LaNi2Ge (Cmcm)

This crystal was derived from LaPt2Ge (Cmcm; itself a constructed crystal) by replacing Pt by Ni.

How was it computed?
The geometry is from r2SCAN (our DFT code, 500 eV cutoff) under symmetry constraints. Values from the hybrid HSE06 (our DFT code) and PBEsol (our DFT code) follow a separate relaxation.

Computing times, on virtual CPUs of a shared AMD EPYC server
Method | k-points | One run
r2SCAN (our DFT code) | 10×10×10 | 3.1 min on 1 CPU
PBEsol (our DFT code) | 10×10×10 | 95 s on 1 CPU
HISS (our DFT code) | 8×8×8 | 97 s on 12 CPUs
HSE06 (our DFT code) | 8×8×8 | 75 s on 12 CPUs
RPA@r2SCAN (VASP) | n/a | not given
One run is the wall time to compute the 8-atom cell from scratch, at fixed geometry with those k-points, plus any analysis of its bands, orbitals and charges, which differs between methods. The RPA's time for a cell covers about twenty starts of its program, on the primitive cell and several k-meshes, which count as one run.

The properties listed below are for a state with no moment on Ni. HSE06 tends to make a metal's bands too wide and its moments too large, so a GGA is often nearer to measurement. The density of states is a broadened average over interpolated bands, and can be 20% or more from the value at the Fermi level itself.

Where are the atoms?
data_LaNi2Ge
_symmetry_space_group_name_H-M 'Cmcm'
_symmetry_Int_Tables_number 63
_cell_length_a 4.082
_cell_length_b 17.35
_cell_length_c 4.042
_cell_angle_alpha 90
_cell_angle_beta 90
_cell_angle_gamma 90
loop_
_atom_site_label
_atom_site_fract_x
_atom_site_fract_y
_atom_site_fract_z
Ge1 0 0.3202 0.25
La1 0 0.1015 0.25
Ni1 0 0.4621 0.25
Ni2 0 0.2484 0.75

What does the calculation predict?
Property | Method and value
Formation energy (eV/atom) | r2SCAN gives −0.556, HSE06 gives −0.570, PBEsol gives −0.580
Volume per atom (Å³) | r2SCAN gives 17.89, HSE06 gives 17.89, PBEsol gives 17.38
Bulk modulus (GPa) | PBEsol gives 112
Density of states at E_F (states/eV per atom) | r2SCAN gives 0.72, HSE06 gives 0.55, PBEsol gives 0.76
Shear modulus (GPa) | PBEsol gives 31
Debye temperature from elasticity (K) | PBEsol gives 256

It has no band gap in r2SCAN, and the states at the Fermi level are mainly Ni d and La d. It has none in HISS or HSE06 either.

What is known of its stability?
At 0 K, PBEsol finds no imaginary vibration at the zone centre. The RPA's numerical error is about 5 meV per atom in a crystal with a clear gap and 15 in one without, or at times three times that, so it doesn't resolve smaller differences. Its formation energies count from magnetic elements whose own energies can be 0.1 to 0.2 eV per atom off. In RPA@r2SCAN (VASP), at the r2SCAN geometry, this crystal's formation energy from the elements is −0.538 eV/atom.